Relaxed structures from a DFT study of O2 on Se's site in free-standing monolayer PdSe2 (pentagonal)

They can include metastable forms and reference structures, such as a clean host or a free molecule. Learned potentials proposed many of the starting structures, and made any amorphous part.

A slab (O2Pd24Se47, charge +2), relaxed in rev-vdW-DF2:
73
Lattice="17.0348 11.7633 0 -17.0348 11.7633 0 0 0 18" pbc="T T F"
Se -14.128 10.198 7.714
Se -12.518 13.162 7.882
Se 2.866 4.375 7.976
Se -8.487 10.207 8.031
Se 4.478 19.006 7.961
Se 4.449 7.297 8.109
Se -6.875 13.176 8.074
Se 4.424 13.172 8.13
Se -8.497 16.127 8.081
Se 2.802 16.122 8.108
Se -6.879 7.259 8.197
Se 10.155 7.313 8.232
Se -2.839 10.213 8.183
Se 2.807 10.232 8.156
Se 8.52 10.238 8.213
Se -1.214 13.209 8.191
Se 8.53 16.08 8.222
Se -2.837 16.198 8.223
Se -1.274 7.219 8.279
Se -1.296 19.244 8.332
Se 10.139 13.194 8.39
Pd -14.732 12.448 8.476
Se -1 1.187 8.623
Se -2.878 4.186 8.648
Pd -11.951 9.51 8.65
Pd 5.081 3.633 8.737
Se 14.005 10.352 8.702
O -16.71 11.779 8.779
Pd -9.116 12.454 8.773
Pd 2.23 18.41 8.782
Pd -9.137 6.583 8.897
Pd 2.232 6.57 8.867
Pd 7.905 6.587 8.905
Pd -6.286 9.518 8.895
Pd 5.044 9.529 8.896
Pd -3.441 12.475 8.931
Pd 2.2 12.48 8.921
Pd -6.288 15.406 8.892
Pd 5.032 15.421 8.885
Pd -0.613 15.477 8.945
Pd -0.609 21.486 8.902
Pd -0.499 3.525 9.025
Pd -0.624 9.499 8.974
Pd 7.861 12.477 8.97
Pd -3.479 6.531 9.131
Pd -3.482 18.395 9.114
Pd 10.682 9.52 9.151
Pd 10.69 15.432 9.211
Se 1.669 20.727 9.372
Se 1.799 2.846 9.49
Se -11.369 11.745 9.464
Se 5.676 5.847 9.59
Se -9.768 8.849 9.569
Se -5.691 11.774 9.637
Se -9.75 14.683 9.562
Se 5.641 17.673 9.595
Se 0.057 5.838 9.747
Se -4.074 8.829 9.73
Se 1.624 8.801 9.694
Se 7.259 8.819 9.702
Se -0.012 11.765 9.718
Se 5.622 11.768 9.687
Se -4.067 14.716 9.68
Se 1.614 14.737 9.688
Se 7.227 14.715 9.732
Se 0.05 17.746 9.691
Se -5.725 17.617 9.768
Se -5.764 5.955 9.882
Pd 13.401 12.409 9.9
Se 11.115 11.754 10.057
Se -4.184 20.518 10.069
O 15.369 12.814 10.215
Se -4.224 3.016 10.286

A slab (O2Pd24Se47, charge +1, net moment 1 μB), relaxed in rev-vdW-DF2:
73
Lattice="17.0348 11.7633 0 -17.0348 11.7633 0 0 0 18" pbc="T T F"
Se -14.135 10.2 7.719
Se -12.525 13.162 7.888
Se 2.865 4.38 7.973
Se -8.481 10.211 8.04
Se 4.474 19.014 7.952
Se 4.442 7.304 8.078
Se 2.804 10.235 8.133
Se -6.873 13.167 8.068
Se 4.422 13.176 8.115
Se -8.493 16.125 8.069
Se 2.806 16.127 8.096
Se -6.879 7.256 8.185
Se 10.15 7.308 8.211
Se -2.835 10.209 8.175
Se 8.515 10.236 8.195
Se -1.227 13.213 8.18
Se 8.534 16.085 8.205
Se -2.841 16.193 8.205
Se -1.273 7.214 8.281
Se -1.295 19.243 8.332
Se 10.137 13.19 8.359
Pd -14.738 12.45 8.479
Se -1.008 1.19 8.631
Se -2.88 4.171 8.631
Pd 5.08 3.636 8.728
Pd -11.956 9.514 8.655
Se 14.017 10.361 8.678
O -16.716 11.78 8.794
Pd -9.115 12.457 8.777
Pd 2.232 18.412 8.781
Pd -9.137 6.583 8.882
Pd 2.233 6.574 8.862
Pd 7.901 6.586 8.879
Pd -6.283 9.515 8.895
Pd 5.039 9.531 8.88
Pd -3.447 12.473 8.921
Pd 2.2 12.482 8.904
Pd -6.288 15.402 8.881
Pd 5.033 15.424 8.872
Pd -0.618 15.477 8.936
Pd -0.609 21.482 8.906
Pd -0.498 3.522 9.038
Pd -0.622 9.498 8.958
Pd 7.861 12.475 8.95
Pd -3.477 6.523 9.124
Pd 10.679 9.518 9.124
Pd -3.478 18.394 9.105
Pd 10.689 15.428 9.191
Se 1.666 20.728 9.385
Se 1.798 2.85 9.492
Se -11.365 11.748 9.468
Se -9.752 14.688 9.55
Se 5.669 5.856 9.574
Se -9.773 8.844 9.562
Se -5.689 11.771 9.648
Se 5.642 17.678 9.59
Se 0.064 5.835 9.748
Se -4.073 8.823 9.725
Se 1.623 8.807 9.687
Se 7.249 8.813 9.678
Se -0.01 11.764 9.693
Se 5.625 11.77 9.672
Se -4.07 14.713 9.679
Se 1.609 14.741 9.676
Se 7.227 14.714 9.708
Se -5.721 17.615 9.748
Se 0.055 17.737 9.685
Se -5.76 5.946 9.871
Pd 13.387 12.406 9.89
Se 11.102 11.75 10.035
Se -4.186 20.526 10.039
O 15.353 12.809 10.221
Se -4.233 3.014 10.281

A slab (O2Pd24Se47), relaxed in rev-vdW-DF2:
73
Lattice="17.0348 11.7633 0 -17.0348 11.7633 0 0 0 18" pbc="T T F"
Se -14.209 10.228 7.344
Se 10.117 7.285 7.45
Se 4.419 7.283 7.493
Se -8.514 10.21 7.518
Se 2.805 10.239 7.536
Se 8.491 10.235 7.47
Se -12.681 13.144 7.546
Se -6.921 13.151 7.506
Se 4.42 13.184 7.517
Se -8.532 16.094 7.47
Se -2.823 16.16 7.514
Se 4.44 19.045 7.461
Se 2.792 4.325 7.588
Se -6.883 7.256 7.59
Se -2.835 10.211 7.561
Se 14.153 10.31 7.588
Se -1.227 13.201 7.557
Se 10.127 13.185 7.562
Se 2.813 16.144 7.554
Se 8.543 16.105 7.563
Se -1.219 19.194 7.609
Se -1.228 7.231 7.655
Se -2.763 4.2 7.894
Pd -14.918 12.455 8.133
Pd 7.892 6.575 8.223
Pd -11.993 9.528 8.206
O -16.983 11.78 8.245
Pd -6.301 15.404 8.239
Pd -0.601 21.448 8.21
Pd 5.034 3.626 8.275
Pd -9.136 6.581 8.304
Pd 2.226 6.577 8.349
Pd -6.293 9.511 8.319
Pd 5.042 9.525 8.26
Pd 10.704 9.517 8.264
Pd -9.159 12.455 8.259
Pd -3.455 12.473 8.293
Pd 2.205 12.485 8.314
Pd 7.881 12.47 8.267
Pd 5.046 15.421 8.287
Pd -0.617 15.46 8.318
Pd -3.45 18.398 8.302
Pd 2.214 18.409 8.288
Pd -3.443 6.521 8.44
Pd -0.621 9.513 8.351
Pd 10.737 15.392 8.423
Pd -0.523 3.553 8.704
Pd 13.577 12.391 8.668
Se -1.12 1.197 9.034
Se 5.675 5.873 9.005
Se -9.785 8.825 9.035
Se 7.273 8.815 9
Se -11.387 11.742 9.035
Se 5.66 11.762 9.033
Se -9.766 14.694 9.014
Se -4.075 14.727 9.02
Se -5.69 17.651 8.992
Se 5.656 17.665 9.035
Se 1.605 20.706 8.963
Se -4.071 8.803 9.095
Se 1.618 8.831 9.104
Se 11.249 11.732 9.118
Se -5.683 11.766 9.057
Se -0.013 11.773 9.09
Se 1.599 14.733 9.097
Se 7.265 14.702 9.061
Se 0.008 17.716 9.1
Se -4.109 20.607 9.075
Se 1.744 2.858 9.205
Se -5.694 5.874 9.186
Se 0.044 5.885 9.216
Se -4.141 2.902 9.395
O -0.926 0.956 10.656

A slab (O2Pd24Se47, charge -1, net moment 1 μB), relaxed in rev-vdW-DF2:
73
Lattice="17.0348 11.7633 0 -17.0348 11.7633 0 0 0 18" pbc="T T F"
Se -14.208 10.231 7.326
Se 10.112 7.285 7.361
Se -8.517 10.206 7.449
Se 8.485 10.243 7.405
Se -6.922 13.149 7.401
Se -8.543 16.097 7.394
Se -2.815 16.162 7.442
Se 4.442 19.055 7.419
Se -6.881 7.25 7.537
Se 4.432 7.285 7.454
Se -2.839 10.202 7.489
Se 2.812 10.238 7.483
Se -12.675 13.153 7.532
Se -1.232 13.198 7.486
Se 4.431 13.187 7.469
Se 10.127 13.184 7.535
Se 2.82 16.144 7.503
Se 8.542 16.103 7.516
Se 2.787 4.317 7.592
Se -1.239 7.23 7.624
Se 14.159 10.336 7.551
Se -1.23 19.204 7.606
Se -2.773 4.193 7.901
Pd -14.918 12.452 8.128
Pd -6.311 15.401 8.144
Pd 5.046 3.634 8.247
Pd 7.894 6.579 8.156
Pd -11.978 9.534 8.17
Pd -6.299 9.511 8.248
Pd 5.048 9.528 8.213
Pd 10.692 9.512 8.196
Pd -9.149 12.453 8.19
Pd -3.461 12.468 8.207
Pd 7.878 12.472 8.224
Pd 5.052 15.424 8.241
Pd -3.464 18.39 8.239
Pd 2.218 18.404 8.243
Pd -0.6 21.459 8.199
Pd -9.134 6.58 8.252
Pd 2.236 6.587 8.316
Pd -0.626 9.514 8.287
O -16.97 11.778 8.26
Pd 2.211 12.486 8.253
Pd -0.613 15.446 8.257
Pd -3.45 6.523 8.414
Pd 10.725 15.391 8.398
Pd -0.531 3.552 8.71
Pd 13.568 12.406 8.675
Se 7.281 8.817 8.941
Se -4.085 14.724 8.924
Se -5.715 17.643 8.91
Se 1.61 20.702 8.935
Se -1.126 1.199 9.046
Se 5.689 5.883 8.97
Se -9.771 8.824 8.984
Se -4.079 8.812 9.036
Se -11.362 11.743 8.996
Se -5.695 11.772 8.968
Se -0.012 11.772 9.009
Se 5.659 11.762 8.993
Se -9.749 14.692 8.956
Se 1.603 14.73 9.04
Se 7.266 14.703 9.018
Se 0.018 17.691 9.045
Se 5.658 17.668 8.988
Se -4.116 20.606 8.998
Se 1.614 8.842 9.052
Se 11.227 11.714 9.091
Se 1.745 2.859 9.216
Se -5.706 5.877 9.152
Se 0.054 5.892 9.17
Se -4.162 2.911 9.398
O -0.947 0.955 10.674
